Relaxed structures from a DFT study of these cases:
- solid Hf(C5H5)3; molecular crystal, 2 formula units per primitive cell
- gaseous Hf(C5H5)3; 2 formula units per primitive cell

They can include metastable forms, forms that only their symmetry keeps from distorting, and reference structures, such as a clean host or a free molecule. Many lattices were held, and may come from another functional.

The crystal (Hf(C5H5)3, net moment 2 μB), relaxed in rev-vdW-DF2 with the lattice free:
{"group": "P6_3/m", "cell": {"a": 7.904, "c": 10.132}, "sites": [["C", "6h", 0.1214, 0.2966, 0.25], ["C", "12i", 0.0215, 0.4378, 0.6804], ["C", "12i", 0.1057, 0.7574, 0.1364], ["H", "6h", 0.0365, 0.77, 0.75], ["H", "12i", 0.1001, 0.5652, 0.6171], ["H", "12i", 0.1325, 0.8073, 0.0344], ["Hf", "2c", "1/3", "2/3", 0.25]]}

A free molecule (15 C, 15 H and 1 Hf atoms, net moment 1 μB), relaxed in rev-vdW-DF2:
31
pbc="F F F"
H -2.803 -0.586 1.48
H -1.223 1.222 2.721
H -3.018 0.127 -1.105
H -0.46 3.053 0.903
H -1.61 2.403 -1.451
H 0.281 -1.618 -2.766
H 2.601 -1.297 -1.424
H -0.874 0.801 -2.998
H 2.839 1.308 -0.758
H 0.707 2.609 -1.757
H -1.1 -2.898 0.859
H -0.991 -1.107 2.875
H 1.306 -2.927 -0.344
H 1.458 0.028 2.867
H 2.887 -1.119 0.897
C -2.337 0.285 1.027
C -1.513 1.228 1.674
C -2.425 0.639 -0.351
C -1.079 2.18 0.707
C -1.701 1.848 -0.525
C 0.66 -0.688 -2.346
C 1.889 -0.513 -1.659
C 0.069 0.599 -2.497
C 2.007 0.852 -1.289
C 0.893 1.542 -1.85
C -0.255 -2.262 1.111
C -0.188 -1.334 2.184
C 1.032 -2.299 0.499
C 1.092 -0.721 2.168
C 1.856 -1.356 1.147
Hf 0 0 0

A free molecule (15 C, 15 H and 1 Hf atoms, net moment 1 μB), relaxed in rev-vdW-DF2:
31
pbc="F F F"
H 2.924 -0.065 -1.524
H 1.385 -2.247 -1.887
H 1.426 2.126 -1.994
H -1.018 -1.406 -2.764
H -0.993 1.288 -2.83
H -2.039 2.232 1.066
H -1.791 0.082 2.677
H -2.625 1.338 -1.404
H -2.081 -2.139 1.173
H -2.65 -1.356 -1.338
H 2.044 2.199 1.241
H 3.298 -0.022 0.369
H 0.061 1.423 2.882
H 2.003 -2.175 1.348
H 0.035 -1.281 2.948
C 1.875 -0.061 -1.785
C 1.066 -1.212 -1.98
C 1.088 1.093 -2.036
C -0.194 -0.763 -2.472
C -0.18 0.645 -2.507
C -2.087 1.189 0.761
C -1.976 0.058 1.609
C -2.419 0.713 -0.541
C -2.109 -1.111 0.817
C -2.433 -0.693 -0.507
C 1.755 1.172 1.45
C 2.412 0.001 0.988
C 0.732 0.757 2.348
C 1.733 -1.133 1.507
C 0.719 -0.655 2.382
Hf 0.039 0 0.003
